Relaxed structures from a DFT study of one Sr atom on free-standing monolayer h-BN with a four-atom hole (one B and its three neighbours)

They can include metastable forms and reference structures, such as a clean host or a free molecule. Learned potentials proposed many of the starting structures, and made any amorphous part.

A slab (B35N33Sr), relaxed in r2SCAN+rVV10:
69
Lattice="14.9964 0 0 -7.4982 12.9873 0 0 0 14" pbc="T T F"
N 1.208 3.599 6.239
B -0.002 4.361 6.224
N 0 5.794 6.211
N 2.494 5.76 6.249
B -1.252 6.497 6.22
B 1.252 6.496 6.216
N -1.249 7.938 6.208
N 1.254 7.939 6.207
B -2.498 8.655 6.219
B 0.001 8.659 6.201
B 2.5 8.655 6.223
N -2.481 10.091 6.21
N 0.003 10.105 6.207
N 2.491 10.097 6.222
B -3.724 10.806 6.223
B -1.247 10.824 6.216
B 1.247 10.826 6.222
B 3.728 10.811 6.241
N -3.778 12.235 6.238
N -1.264 12.269 6.249
N 12.739 1.294 6.344
N 4.916 1.423 6.333
N 7.493 1.443 6.319
N 10.068 1.427 6.327
B -0.955 2.149 6.314
B 0.967 2.149 6.277
B 3.596 2.077 6.349
B 6.203 2.148 6.336
B 11.379 2.091 6.338
B 8.775 2.152 6.333
N 3.689 3.547 6.333
N -1.212 3.599 6.26
N 11.297 3.553 6.332
B -2.462 4.303 6.279
B 2.46 4.3 6.27
B 4.961 4.299 6.336
B 10.025 4.306 6.335
N -2.497 5.761 6.254
N 4.995 5.768 6.32
N 9.996 5.772 6.321
B -3.747 6.496 6.276
B 3.744 6.49 6.274
B 6.251 6.524 6.333
B 8.741 6.53 6.335
N -3.758 7.946 6.254
N 3.758 7.943 6.255
N 6.269 8.007 6.327
N 8.725 8.009 6.332
B -5.004 8.705 6.279
B 5.004 8.689 6.277
B 7.5 8.81 6.338
N -4.989 10.14 6.26
N 4.995 10.135 6.261
N 7.49 10.386 6.345
B 6.149 11.014 6.284
B -6.116 11.087 6.313
N 3.776 12.247 6.26
N 1.259 12.271 6.255
B -5.154 12.752 6.276
B 5.114 12.806 6.282
B -2.545 12.968 6.269
B -0.007 12.985 6.273
B 2.528 12.977 6.277
N 2.238 1.293 6.353
N 6.228 3.597 6.354
N 8.759 3.599 6.351
B 7.493 4.327 6.352
N 7.496 5.787 6.351
Sr 0.057 0.035 7.799
